Relaxed point defects in Ba4Sc2Hf2O11 (P4/mmm)

Each is one defect in a periodic cell, named by the atoms that it adds and removes. Nearby atoms may have rearranged, and its site needn't be the most stable one. Unless it was free, the lattice is the bulk crystal's, which may come from another functional.

One interstitial He atom (Ba20HeHf10O55Sc10), relaxed in r2SCAN with the lattice free:
96
Lattice="8.322 -4.161 0 12.4831 4.161 0 16.6441 -8.3221 16.618" pbc="T T T"
O 10.418 -4.169 1.826
O 4.176 -2.086 1.799
O 8.339 -2.086 1.826
O 12.501 -2.09 1.826
O 16.664 -2.09 1.799
O 6.259 -0.007 1.788
O 10.422 -0.007 1.826
O 14.579 -0.01 1.799
O 18.745 -0.005 1.799
O 12.501 2.073 1.788
Sc 6.26 -2.087 2.146
Sc 14.58 -2.089 2.146
Sc 18.743 -2.089 2.146
Sc 14.581 2.074 2.146
Sc 10.42 -2.088 2.18
Ba 8.338 -4.169 4.022
Ba 12.501 -4.17 4.022
Ba 16.661 -4.166 4.022
Ba 12.503 -0.007 4.022
Ba 16.662 -0.007 4.021
O 6.252 -2.085 4.109
O 10.42 -2.088 4.129
O 14.588 -2.091 4.109
O 18.746 -2.081 4.109
O 22.9 -2.095 4.109
O 12.5 -6.249 6.187
Hf 14.581 -6.249 6.201
O 16.66 -6.249 6.19
O 10.421 -4.17 6.19
O 14.581 -4.168 6.189
O 18.742 -4.167 6.19
O 22.904 -4.169 6.187
Hf 10.42 -2.088 6.208
O 12.502 -2.087 6.19
Hf 14.582 -2.088 6.201
O 16.663 -2.087 6.187
Hf 18.742 -2.087 6.201
O 20.823 -2.088 6.189
Hf 22.903 -2.088 6.201
O 18.742 -0.006 6.187
O 14.577 -6.249 8.288
O 18.742 -6.249 8.288
Ba 12.502 -4.171 8.288
Ba 16.66 -4.166 8.288
Ba 20.825 -4.167 8.288
Ba 24.984 -4.168 8.288
O 14.585 -2.088 8.288
O 18.742 -2.084 8.288
O 22.903 -2.092 8.288
Ba 20.821 -0.009 8.288
O 18.743 -8.331 10.386
O 12.5 -6.249 10.389
Hf 14.581 -6.249 10.375
O 16.66 -6.249 10.386
Hf 18.742 -6.249 10.368
O 20.824 -6.248 10.386
Hf 22.904 -6.249 10.375
O 24.985 -6.248 10.389
Hf 27.064 -6.248 10.375
O 14.581 -4.168 10.387
O 18.742 -4.167 10.386
O 22.904 -4.169 10.389
O 27.064 -4.167 10.389
O 20.823 -2.088 10.387
Hf 22.903 -2.088 10.375
O 18.742 -6.249 12.447
O 22.91 -6.252 12.467
O 31.222 -6.256 12.467
O 14.574 -6.246 12.467
O 27.068 -6.242 12.467
Ba 16.66 -8.33 12.554
Ba 20.823 -8.331 12.554
Ba 24.983 -8.328 12.554
Ba 20.825 -4.168 12.554
Ba 24.984 -4.168 12.555
Sc 22.904 -10.409 14.43
Sc 18.742 -6.249 14.396
Sc 22.902 -6.25 14.43
Sc 27.065 -6.25 14.43
Sc 31.225 -6.248 14.43
O 24.983 -10.408 14.749
O 18.74 -8.33 14.749
O 27.066 -8.329 14.749
O 20.823 -6.251 14.749
O 20.82 -10.408 14.777
O 22.903 -8.329 14.788
O 31.223 -8.332 14.777
O 24.986 -6.251 14.777
O 29.145 -6.249 14.788
O 27.067 -4.166 14.777
He 27.064 -10.41 16.597
Ba 16.66 -8.33 16.597
Ba 20.823 -8.332 16.597
Ba 24.983 -8.327 16.597
Ba 29.147 -8.329 16.597
Ba 33.306 -8.329 16.597
